Relaxed surfaces of TaHf2MoC4 (P63/mmc)

Miller indices refer to the conventional cell with roughly a = 3.2 Å, c = 21.2 Å. A slab's termination, or an adsorbate's site, needn't be the most stable one. Unless it was free, the lattice is the bulk crystal's, which may come from another functional.

A (10-10) slab (24 C, 12 Hf, 6 Mo and 6 Ta atoms), relaxed in RPBE:
48
Lattice="3.1874 0 0 0 21.3103 0 0 0 27.8817" pbc="T T F"
Mo 0 15.983 7.896
C 1.594 14.691 8.525
C 1.594 17.275 8.525
Hf 0 13.384 9.463
Hf 0 18.581 9.463
C 1.594 11.966 10.302
C 1.594 19.999 10.302
Mo 1.594 15.983 10.397
Ta 0 10.808 11.327
C 0 14.721 11.259
C 0 17.244 11.259
Ta 0 21.157 11.327
C 1.594 1.265 11.997
C 1.594 9.39 11.997
Hf 1.594 13.423 12.198
Hf 1.594 18.543 12.198
Hf 0 2.609 12.963
Hf 0 8.046 12.963
C 0 11.996 13.077
C 0 19.97 13.077
Mo 0 15.983 13.178
C 1.594 4.079 13.767
C 1.594 6.576 13.767
Ta 1.594 0 13.941
Ta 1.594 10.655 13.941
C 1.594 14.735 14.114
C 1.594 17.231 14.114
Mo 0 5.328 14.704
C 0 1.341 14.805
C 0 9.314 14.805
Hf 0 13.264 14.919
Hf 0 18.701 14.919
Hf 1.594 2.767 15.684
Hf 1.594 7.888 15.684
C 1.594 11.92 15.885
C 1.594 20.045 15.885
Ta 0 0.153 16.554
C 0 4.066 16.622
C 0 6.589 16.622
Ta 0 10.502 16.554
Mo 1.594 5.328 17.485
C 1.594 1.311 17.58
C 1.594 9.344 17.58
Hf 0 2.729 18.419
Hf 0 7.926 18.419
C 1.594 4.036 19.357
C 1.594 6.619 19.357
Mo 0 5.328 19.985

A (10-10) slab with H added as an adsorbate (48 C, 1 H, 24 Hf, 12 Mo and 12 Ta atoms), relaxed in RPBE with the first 80 atoms held:
97
Lattice="6.3748 0 0 0 21.3103 0 0 0 27.8817" pbc="T T F"
Mo 0 15.983 6.646
Mo 3.187 15.983 6.646
C 1.594 14.691 7.275
C 4.781 14.691 7.275
C 1.594 17.275 7.275
C 4.781 17.275 7.275
Hf 0 13.384 8.213
Hf 3.187 13.384 8.213
Hf 0 18.581 8.213
Hf 3.187 18.581 8.213
C 1.594 11.966 9.052
C 4.781 11.966 9.052
Mo 1.594 15.983 9.147
Mo 4.781 15.983 9.147
C 1.594 19.999 9.052
C 4.781 19.999 9.052
C 0 14.721 10.009
C 3.187 14.721 10.009
C 0 17.244 10.009
C 3.187 17.244 10.009
Ta 0 10.808 10.077
Ta 3.187 10.808 10.077
Ta 0 21.157 10.077
Ta 3.187 21.157 10.077
C 1.594 1.265 10.747
C 4.781 1.265 10.747
C 1.594 9.39 10.747
C 4.781 9.39 10.747
Hf 1.594 13.423 10.948
Hf 4.781 13.423 10.948
Hf 1.594 18.543 10.948
Hf 4.781 18.543 10.948
Hf 0 2.609 11.713
Hf 3.187 2.609 11.713
Hf 0 8.046 11.713
Hf 3.187 8.046 11.713
C 0 11.996 11.827
C 3.187 11.996 11.827
C 0 19.97 11.827
C 3.187 19.97 11.827
Mo 0 15.983 11.928
Mo 3.187 15.983 11.928
C 1.594 4.079 12.517
C 4.781 4.079 12.517
C 1.594 6.576 12.517
C 4.781 6.576 12.517
Ta 1.594 0 12.691
Ta 4.781 0 12.691
Ta 1.594 10.655 12.691
Ta 4.781 10.655 12.691
C 1.594 14.735 12.864
C 4.781 14.735 12.864
C 1.594 17.231 12.864
C 4.781 17.231 12.864
Mo 0 5.328 13.454
Mo 3.187 5.328 13.454
C 0 1.341 13.555
C 3.187 1.341 13.555
C 0 9.314 13.555
C 3.187 9.314 13.555
Hf 0 13.264 13.669
Hf 3.187 13.264 13.669
Hf 0 18.701 13.669
Hf 3.187 18.701 13.669
Hf 1.594 2.767 14.434
Hf 4.781 2.767 14.434
Hf 1.594 7.888 14.434
Hf 4.781 7.888 14.434
C 1.594 11.92 14.635
C 4.781 11.92 14.635
C 1.594 20.045 14.635
C 4.781 20.045 14.635
Ta 0 0.153 15.304
Ta 3.187 0.153 15.304
Ta 0 10.502 15.304
Ta 3.187 10.502 15.304
C 0 4.066 15.372
C 3.187 4.066 15.372
C 0 6.589 15.372
C 3.187 6.589 15.372
Mo 1.594 5.328 16.211
Mo 4.781 5.328 16.232
C 1.594 1.321 16.327
C 4.781 1.322 16.326
C 1.594 9.334 16.327
C 4.781 9.334 16.326
Hf 0.009 2.744 17.167
Hf 3.178 2.744 17.167
Hf 0.009 7.911 17.167
Hf 3.178 7.911 17.167
C 4.781 4.017 18.051
C 1.594 4.118 18.113
C 1.594 6.537 18.113
C 4.781 6.638 18.051
Mo 3.329 5.328 18.796
Mo 6.233 5.328 18.796
H 4.781 5.328 20.174

A (10-10) slab with H added as an adsorbate (48 C, 1 H, 24 Hf, 12 Mo and 12 Ta atoms), relaxed in RPBE with the first 80 atoms held:
97
Lattice="6.3748 0 0 0 21.3103 0 0 0 27.8817" pbc="T T F"
Mo 0 15.983 6.646
Mo 3.187 15.983 6.646
C 1.594 14.691 7.275
C 4.781 14.691 7.275
C 1.594 17.275 7.275
C 4.781 17.275 7.275
Hf 0 13.384 8.213
Hf 3.187 13.384 8.213
Hf 0 18.581 8.213
Hf 3.187 18.581 8.213
C 1.594 11.966 9.052
C 4.781 11.966 9.052
Mo 1.594 15.983 9.147
Mo 4.781 15.983 9.147
C 1.594 19.999 9.052
C 4.781 19.999 9.052
C 0 14.721 10.009
C 3.187 14.721 10.009
C 0 17.244 10.009
C 3.187 17.244 10.009
Ta 0 10.808 10.077
Ta 3.187 10.808 10.077
Ta 0 21.157 10.077
Ta 3.187 21.157 10.077
C 1.594 1.265 10.747
C 4.781 1.265 10.747
C 1.594 9.39 10.747
C 4.781 9.39 10.747
Hf 1.594 13.423 10.948
Hf 4.781 13.423 10.948
Hf 1.594 18.543 10.948
Hf 4.781 18.543 10.948
Hf 0 2.609 11.713
Hf 3.187 2.609 11.713
Hf 0 8.046 11.713
Hf 3.187 8.046 11.713
C 0 11.996 11.827
C 3.187 11.996 11.827
C 0 19.97 11.827
C 3.187 19.97 11.827
Mo 0 15.983 11.928
Mo 3.187 15.983 11.928
C 1.594 4.079 12.517
C 4.781 4.079 12.517
C 1.594 6.576 12.517
C 4.781 6.576 12.517
Ta 1.594 0 12.691
Ta 4.781 0 12.691
Ta 1.594 10.655 12.691
Ta 4.781 10.655 12.691
C 1.594 14.735 12.864
C 4.781 14.735 12.864
C 1.594 17.231 12.864
C 4.781 17.231 12.864
Mo 0 5.328 13.454
Mo 3.187 5.328 13.454
C 0 1.341 13.555
C 3.187 1.341 13.555
C 0 9.314 13.555
C 3.187 9.314 13.555
Hf 0 13.264 13.669
Hf 3.187 13.264 13.669
Hf 0 18.701 13.669
Hf 3.187 18.701 13.669
Hf 1.594 2.767 14.434
Hf 4.781 2.767 14.434
Hf 1.594 7.888 14.434
Hf 4.781 7.888 14.434
C 1.594 11.92 14.635
C 4.781 11.92 14.635
C 1.594 20.045 14.635
C 4.781 20.045 14.635
Ta 0 0.153 15.304
Ta 3.187 0.153 15.304
Ta 0 10.502 15.304
Ta 3.187 10.502 15.304
C 0 4.066 15.372
C 3.187 4.066 15.372
C 0 6.589 15.372
C 3.187 6.589 15.372
Mo 1.603 5.328 16.217
Mo 4.769 5.328 16.224
C 1.593 1.319 16.328
C 4.781 1.319 16.328
C 1.593 9.336 16.328
C 4.781 9.336 16.328
Hf 0.001 2.741 17.172
Hf 3.187 2.74 17.163
Hf 0.001 7.915 17.171
Hf 3.187 7.917 17.163
C 1.587 4.066 18.092
C 4.785 4.056 18.095
C 1.586 6.59 18.092
C 4.786 6.6 18.095
Mo 3.189 5.329 18.751
Mo 6.364 5.328 18.796
H 6.298 5.312 20.572

A (10-10) slab with N added as an adsorbate (48 C, 24 Hf, 12 Mo, 1 N and 12 Ta atoms), relaxed in RPBE with the first 80 atoms held:
97
Lattice="6.3748 0 0 0 21.3103 0 0 0 27.8817" pbc="T T F"
Mo 0 15.983 6.646
Mo 3.187 15.983 6.646
C 1.594 14.691 7.275
C 4.781 14.691 7.275
C 1.594 17.275 7.275
C 4.781 17.275 7.275
Hf 0 13.384 8.213
Hf 3.187 13.384 8.213
Hf 0 18.581 8.213
Hf 3.187 18.581 8.213
C 1.594 11.966 9.052
C 4.781 11.966 9.052
Mo 1.594 15.983 9.147
Mo 4.781 15.983 9.147
C 1.594 19.999 9.052
C 4.781 19.999 9.052
C 0 14.721 10.009
C 3.187 14.721 10.009
C 0 17.244 10.009
C 3.187 17.244 10.009
Ta 0 10.808 10.077
Ta 3.187 10.808 10.077
Ta 0 21.157 10.077
Ta 3.187 21.157 10.077
C 1.594 1.265 10.747
C 4.781 1.265 10.747
C 1.594 9.39 10.747
C 4.781 9.39 10.747
Hf 1.594 13.423 10.948
Hf 4.781 13.423 10.948
Hf 1.594 18.543 10.948
Hf 4.781 18.543 10.948
Hf 0 2.609 11.713
Hf 3.187 2.609 11.713
Hf 0 8.046 11.713
Hf 3.187 8.046 11.713
C 0 11.996 11.827
C 3.187 11.996 11.827
C 0 19.97 11.827
C 3.187 19.97 11.827
Mo 0 15.983 11.928
Mo 3.187 15.983 11.928
C 1.594 4.079 12.517
C 4.781 4.079 12.517
C 1.594 6.576 12.517
C 4.781 6.576 12.517
Ta 1.594 0 12.691
Ta 4.781 0 12.691
Ta 1.594 10.655 12.691
Ta 4.781 10.655 12.691
C 1.594 14.735 12.864
C 4.781 14.735 12.864
C 1.594 17.231 12.864
C 4.781 17.231 12.864
Mo 0 5.328 13.454
Mo 3.187 5.328 13.454
C 0 1.341 13.555
C 3.187 1.341 13.555
C 0 9.314 13.555
C 3.187 9.314 13.555
Hf 0 13.264 13.669
Hf 3.187 13.264 13.669
Hf 0 18.701 13.669
Hf 3.187 18.701 13.669
Hf 1.594 2.767 14.434
Hf 4.781 2.767 14.434
Hf 1.594 7.888 14.434
Hf 4.781 7.888 14.434
C 1.594 11.92 14.635
C 4.781 11.92 14.635
C 1.594 20.045 14.635
C 4.781 20.045 14.635
Ta 0 0.153 15.304
Ta 3.187 0.153 15.304
Ta 0 10.502 15.304
Ta 3.187 10.502 15.304
C 0 4.066 15.372
C 3.187 4.066 15.372
C 0 6.589 15.372
C 3.187 6.589 15.372
Mo 1.594 5.328 16.189
Mo 4.781 5.327 16.241
C 1.594 1.316 16.328
C 4.781 1.31 16.326
C 1.594 9.339 16.328
C 4.781 9.345 16.326
Hf 3.207 2.746 17.17
Hf 6.355 2.746 17.17
Hf 3.208 7.91 17.169
Hf 6.354 7.909 17.17
C 1.594 4.04 17.988
C 1.594 6.616 17.988
C 4.781 4.074 18.161
C 4.781 6.582 18.16
Mo 0.199 5.328 18.876
Mo 2.989 5.329 18.876
N 1.592 5.328 20.221

A (10-10) slab with N added as an adsorbate (48 C, 24 Hf, 12 Mo, 1 N and 12 Ta atoms), relaxed in RPBE with the first 80 atoms held:
97
Lattice="6.3748 0 0 0 21.3103 0 0 0 27.8817" pbc="T T F"
Mo 0 15.983 6.646
Mo 3.187 15.983 6.646
C 1.594 14.691 7.275
C 4.781 14.691 7.275
C 1.594 17.275 7.275
C 4.781 17.275 7.275
Hf 0 13.384 8.213
Hf 3.187 13.384 8.213
Hf 0 18.581 8.213
Hf 3.187 18.581 8.213
C 1.594 11.966 9.052
C 4.781 11.966 9.052
Mo 1.594 15.983 9.147
Mo 4.781 15.983 9.147
C 1.594 19.999 9.052
C 4.781 19.999 9.052
C 0 14.721 10.009
C 3.187 14.721 10.009
C 0 17.244 10.009
C 3.187 17.244 10.009
Ta 0 10.808 10.077
Ta 3.187 10.808 10.077
Ta 0 21.157 10.077
Ta 3.187 21.157 10.077
C 1.594 1.265 10.747
C 4.781 1.265 10.747
C 1.594 9.39 10.747
C 4.781 9.39 10.747
Hf 1.594 13.423 10.948
Hf 4.781 13.423 10.948
Hf 1.594 18.543 10.948
Hf 4.781 18.543 10.948
Hf 0 2.609 11.713
Hf 3.187 2.609 11.713
Hf 0 8.046 11.713
Hf 3.187 8.046 11.713
C 0 11.996 11.827
C 3.187 11.996 11.827
C 0 19.97 11.827
C 3.187 19.97 11.827
Mo 0 15.983 11.928
Mo 3.187 15.983 11.928
C 1.594 4.079 12.517
C 4.781 4.079 12.517
C 1.594 6.576 12.517
C 4.781 6.576 12.517
Ta 1.594 0 12.691
Ta 4.781 0 12.691
Ta 1.594 10.655 12.691
Ta 4.781 10.655 12.691
C 1.594 14.735 12.864
C 4.781 14.735 12.864
C 1.594 17.231 12.864
C 4.781 17.231 12.864
Mo 0 5.328 13.454
Mo 3.187 5.328 13.454
C 0 1.341 13.555
C 3.187 1.341 13.555
C 0 9.314 13.555
C 3.187 9.314 13.555
Hf 0 13.264 13.669
Hf 3.187 13.264 13.669
Hf 0 18.701 13.669
Hf 3.187 18.701 13.669
Hf 1.594 2.767 14.434
Hf 4.781 2.767 14.434
Hf 1.594 7.888 14.434
Hf 4.781 7.888 14.434
C 1.594 11.92 14.635
C 4.781 11.92 14.635
C 1.594 20.045 14.635
C 4.781 20.045 14.635
Ta 0 0.153 15.304
Ta 3.187 0.153 15.304
Ta 0 10.502 15.304
Ta 3.187 10.502 15.304
C 0 4.066 15.372
C 3.187 4.066 15.372
C 0 6.589 15.372
C 3.187 6.589 15.372
Mo 1.594 5.339 16.209
C 1.594 1.321 16.32
C 4.781 1.321 16.349
Mo 4.781 5.329 16.26
C 1.594 9.347 16.338
C 4.781 9.339 16.318
Hf 3.19 2.702 17.163
Hf 6.372 2.702 17.163
Hf 3.194 7.928 17.171
Hf 6.368 7.928 17.171
C 1.594 6.534 18.01
C 4.781 4.02 18.125
C 4.781 6.693 18.182
C 1.594 3.643 18.658
Mo 3.237 5.31 18.738
Mo 6.325 5.31 18.738
N 1.594 4.367 19.753

A (10-10) slab with N added as an adsorbate (48 C, 24 Hf, 12 Mo, 1 N and 12 Ta atoms), relaxed in RPBE with the first 80 atoms held:
97
Lattice="6.3748 0 0 0 21.3103 0 0 0 27.8817" pbc="T T F"
Mo 0 15.983 6.646
Mo 3.187 15.983 6.646
C 1.594 14.691 7.275
C 4.781 14.691 7.275
C 1.594 17.275 7.275
C 4.781 17.275 7.275
Hf 0 13.384 8.213
Hf 3.187 13.384 8.213
Hf 0 18.581 8.213
Hf 3.187 18.581 8.213
C 1.594 11.966 9.052
C 4.781 11.966 9.052
Mo 1.594 15.983 9.147
Mo 4.781 15.983 9.147
C 1.594 19.999 9.052
C 4.781 19.999 9.052
C 0 14.721 10.009
C 3.187 14.721 10.009
C 0 17.244 10.009
C 3.187 17.244 10.009
Ta 0 10.808 10.077
Ta 3.187 10.808 10.077
Ta 0 21.157 10.077
Ta 3.187 21.157 10.077
C 1.594 1.265 10.747
C 4.781 1.265 10.747
C 1.594 9.39 10.747
C 4.781 9.39 10.747
Hf 1.594 13.423 10.948
Hf 4.781 13.423 10.948
Hf 1.594 18.543 10.948
Hf 4.781 18.543 10.948
Hf 0 2.609 11.713
Hf 3.187 2.609 11.713
Hf 0 8.046 11.713
Hf 3.187 8.046 11.713
C 0 11.996 11.827
C 3.187 11.996 11.827
C 0 19.97 11.827
C 3.187 19.97 11.827
Mo 0 15.983 11.928
Mo 3.187 15.983 11.928
C 1.594 4.079 12.517
C 4.781 4.079 12.517
C 1.594 6.576 12.517
C 4.781 6.576 12.517
Ta 1.594 0 12.691
Ta 4.781 0 12.691
Ta 1.594 10.655 12.691
Ta 4.781 10.655 12.691
C 1.594 14.735 12.864
C 4.781 14.735 12.864
C 1.594 17.231 12.864
C 4.781 17.231 12.864
Mo 0 5.328 13.454
Mo 3.187 5.328 13.454
C 0 1.341 13.555
C 3.187 1.341 13.555
C 0 9.314 13.555
C 3.187 9.314 13.555
Hf 0 13.264 13.669
Hf 3.187 13.264 13.669
Hf 0 18.701 13.669
Hf 3.187 18.701 13.669
Hf 1.594 2.767 14.434
Hf 4.781 2.767 14.434
Hf 1.594 7.888 14.434
Hf 4.781 7.888 14.434
C 1.594 11.92 14.635
C 4.781 11.92 14.635
C 1.594 20.045 14.635
C 4.781 20.045 14.635
Ta 0 0.153 15.304
Ta 3.187 0.153 15.304
Ta 0 10.502 15.304
Ta 3.187 10.502 15.304
C 0 4.066 15.372
C 3.187 4.066 15.372
C 0 6.589 15.372
C 3.187 6.589 15.372
Mo 1.587 5.328 16.213
Mo 4.788 5.328 16.215
C 1.592 1.308 16.325
C 4.783 1.308 16.325
C 1.592 9.347 16.325
C 4.783 9.347 16.325
Hf 0 2.737 17.198
Hf 3.187 2.731 17.154
Hf 0 7.918 17.198
Hf 3.187 7.925 17.154
C 1.613 4.028 18.099
C 4.762 4.025 18.103
C 1.613 6.628 18.099
C 4.762 6.63 18.103
Mo 3.189 5.328 18.727
Mo 0.003 5.328 18.924
N 0.027 5.328 20.627
